Relaxed point defects in Sr10Te7Sb2 (Cmcm)

Each is one defect in a periodic cell, named by the atoms that it adds and removes. Nearby atoms may have rearranged, and its site needn't be the most stable one. Unless it was free, the lattice is the bulk crystal's, which may come from another functional.

One Te vacancy (Sb12Sr60Te41), relaxed in r2SCAN+rVV10:
113
Lattice="-7.0482 -7.8514 0 7.0482 -7.8514 0 0 0 39.4642" pbc="T T T"
Sr 0 -15.701 0.007
Sr -2.345 -7.846 0.018
Sr 2.345 -7.846 0.018
Te 0 -9.987 1.049
Te -4.701 -9.981 1.059
Te 4.701 -9.981 1.059
Sr -2.349 -12.142 1.994
Sr 2.349 -12.142 1.994
Sr 0 -4.266 2.019
Te 0 -14.287 2.987
Te -2.337 -6.41 3.002
Te 2.337 -6.41 3.002
Sr -4.694 -8.524 4.087
Sr 0 -8.54 4.093
Sr 4.694 -8.524 4.087
Te -2.367 -10.759 5.034
Te 2.367 -10.759 5.034
Sr 0 -12.954 5.989
Sr -2.323 -5.081 6.01
Sr 2.323 -5.081 6.01
Sb -4.706 -7.1 7.129
Sb 0 -7.103 7.133
Sb 4.706 -7.1 7.129
Sr 0 -1.469 7.663
Sr -2.356 -9.199 7.843
Sr 2.356 -9.199 7.843
Te 0 -10.947 9.842
Sr 0 -5.408 9.832
Sr -4.711 -5.452 9.861
Sr 4.711 -5.452 9.861
Te -2.375 -3.096 9.874
Te 2.375 -3.096 9.874
Sr 0 -1.321 11.842
Sr -2.349 -9.189 11.894
Sr 2.349 -9.189 11.894
Sb -4.698 -7.082 12.586
Sb 0 -7.072 12.556
Sb 4.698 -7.082 12.586
Sr -2.349 -5.092 13.735
Sr 2.349 -5.092 13.735
Sr 0 -12.957 13.758
Te -2.346 -10.749 14.696
Te 2.346 -10.749 14.696
Te 0 -2.889 14.668
Sr -4.701 -8.53 15.641
Sr 0 -8.521 15.637
Sr 4.701 -8.53 15.641
Te -2.35 -6.421 16.741
Te 2.35 -6.421 16.741
Te 0 -14.279 16.754
Sr -2.349 -12.137 17.741
Sr 2.349 -12.137 17.741
Sr 0 -4.281 17.728
Te -4.699 -9.982 18.688
Te 0 -9.98 18.686
Te 4.699 -9.982 18.688
Sr -2.349 -7.847 19.719
Sr 2.349 -7.847 19.719
Sr 0 0.001 19.726
Te -4.699 -5.717 20.767
Te 0 -5.715 20.761
Te 4.699 -5.717 20.767
Sr 0 -11.412 21.706
Sr -2.349 -3.562 21.707
Sr 2.349 -3.562 21.707
Te -2.35 -9.272 22.702
Te 2.35 -9.272 22.702
Te 0 -1.423 22.706
Sr -4.699 -7.171 23.807
Sr 0 -7.17 23.805
Sr 4.699 -7.171 23.807
Te 0 -12.803 24.764
Te -2.349 -4.952 24.766
Te 2.349 -4.952 24.766
Sr -2.349 -10.597 25.696
Sr 2.349 -10.597 25.696
Sr 0 -2.747 25.699
Sb -4.699 -8.624 26.882
Sb 0 -8.624 26.882
Sb 4.699 -8.624 26.882
Sr 0 -14.367 27.567
Sr -2.35 -6.517 27.568
Sr 2.35 -6.517 27.568
Te -2.349 -12.623 29.614
Te 2.349 -12.623 29.614
Sr -4.698 -10.276 29.603
Sr 0 -10.274 29.605
Sr 4.698 -10.276 29.603
Te 0 -4.772 29.615
Sr 0 -14.373 31.636
Sr -2.349 -6.52 31.639
Sr 2.349 -6.52 31.639
Sb -4.698 -8.629 32.329
Sb 0 -8.627 32.334
Sb 4.698 -8.629 32.329
Sr -2.349 -10.604 33.504
Sr 2.349 -10.604 33.504
Sr 0 -2.755 33.499
Te 0 -12.809 34.443
Te -2.349 -4.957 34.446
Te 2.349 -4.957 34.446
Sr -4.698 -7.177 35.393
Sr 0 -7.172 35.401
Sr 4.698 -7.177 35.393
Te -2.349 -9.275 36.506
Te 2.349 -9.275 36.506
Te 0 -1.428 36.499
Sr 0 -11.418 37.491
Sr -2.35 -3.564 37.493
Sr 2.35 -3.564 37.493
Te -4.697 -5.721 38.439
Te 4.697 -5.721 38.439
Te 0 -5.706 38.461
